Relaxed structures from a DFT study of these cases:
- a single Ag adatom on monolayer MoS2
- a 2-atom Ag cluster on monolayer MoS2
- a 3-atom Ag cluster on monolayer MoS2
- a 4-atom Ag cluster on monolayer MoS2
- a 5-atom Ag cluster on monolayer MoS2
- a 6-atom Ag cluster on monolayer MoS2

They can include metastable forms and reference structures, such as a clean host or a free molecule. Learned potentials proposed many of the starting structures, and made any amorphous part.

A slab (Ag6Mo16S32), relaxed in PBEsol:
54
Lattice="12.5632 0 0 6.2816 10.8801 0 0 0 21.3849" pbc="T T F"
S 15.703 9.067 1.949
S 1.578 0.907 1.956
S 4.717 0.903 1.971
S 7.854 0.913 1.961
S 10.998 0.908 1.954
S 3.144 3.62 1.956
S 6.28 3.623 1.966
S 9.412 3.627 1.969
S 12.559 3.629 1.958
S 4.71 6.344 1.952
S 7.85 6.348 1.96
S 14.135 6.342 1.954
S 10.988 6.356 1.969
S 6.284 9.069 1.952
S 9.425 9.069 1.966
S 12.559 9.061 1.961
Mo 0.003 0 3.512
Mo 3.138 -0.001 3.526
Mo 1.571 2.72 3.513
Mo 4.71 2.723 3.526
Mo 7.843 2.72 3.531
Mo 10.992 2.718 3.518
Mo 3.142 5.437 3.511
Mo 6.276 5.444 3.516
Mo 9.417 5.443 3.524
Mo 12.564 5.442 3.518
Mo 4.711 8.16 3.506
Mo 7.845 8.163 3.516
Mo 10.989 8.168 3.531
Mo 14.139 8.154 3.51
Mo 12.579 10.871 3.522
Mo 15.712 10.878 3.51
S 1.576 0.918 5.086
S 4.719 0.902 5.109
S 7.869 0.898 5.08
S 10.998 0.904 5.075
S 3.134 3.617 5.085
S 6.263 3.639 5.096
S 9.424 3.628 5.083
S 12.562 3.628 5.076
S 10.993 6.345 5.083
S 14.139 6.344 5.074
S 4.707 6.354 5.074
S 7.845 6.351 5.078
S 6.273 9.066 5.074
S 9.402 9.076 5.096
S 12.579 9.056 5.08
S 15.712 9.062 5.071
Ag 3.05 1.854 7.311
Ag 7.338 0.958 7.533
Ag 5.555 3.003 7.476
Ag 12.267 9.482 7.534
Ag 9.602 9.992 7.479
Ag 4.99 0.741 8.823

A slab (Ag6Mo16S32), relaxed in rev-vdW-DF2:
54
Lattice="12.6803 0 0 6.3402 10.9815 0 0 0 21.5842" pbc="T T F"
S 1.592 0.915 1.98
S 4.759 0.912 1.995
S 7.928 0.921 1.981
S 11.101 0.917 1.979
S 3.173 3.655 1.979
S 6.338 3.658 1.988
S 9.502 3.662 1.992
S 12.676 3.663 1.984
S 4.755 6.403 1.977
S 7.924 6.406 1.986
S 11.09 6.412 1.992
S 14.266 6.4 1.978
S 12.676 9.146 1.981
S 6.343 9.153 1.977
S 9.512 9.154 1.988
S 15.851 9.151 1.973
Mo 0.003 0 3.545
Mo 1.585 2.745 3.546
Mo 3.171 5.488 3.544
Mo 6.335 5.495 3.55
Mo 4.755 8.236 3.542
Mo 7.92 8.238 3.55
Mo 14.271 8.23 3.542
Mo 15.858 10.98 3.542
Mo 3.166 -0.001 3.56
Mo 4.753 2.749 3.56
Mo 7.917 2.745 3.56
Mo 11.094 2.744 3.553
Mo 9.505 5.493 3.559
Mo 12.681 5.492 3.553
Mo 11.091 8.243 3.559
Mo 12.694 10.973 3.552
S 1.588 0.925 5.125
S 7.94 0.907 5.115
S 11.099 0.912 5.119
S 3.163 3.654 5.124
S 6.324 3.671 5.135
S 9.51 3.66 5.127
S 12.679 3.661 5.121
S 4.751 6.412 5.119
S 7.919 6.409 5.123
S 11.096 6.406 5.127
S 14.27 6.404 5.118
S 12.695 9.142 5.115
S 15.856 9.148 5.114
S 6.333 9.152 5.119
S 9.494 9.159 5.134
S 4.762 0.912 5.154
Ag 3.085 1.867 7.484
Ag 5.639 3.037 7.627
Ag 9.702 10.054 7.628
Ag 7.455 0.954 7.66
Ag 12.416 9.535 7.661
Ag 5.076 0.724 8.959
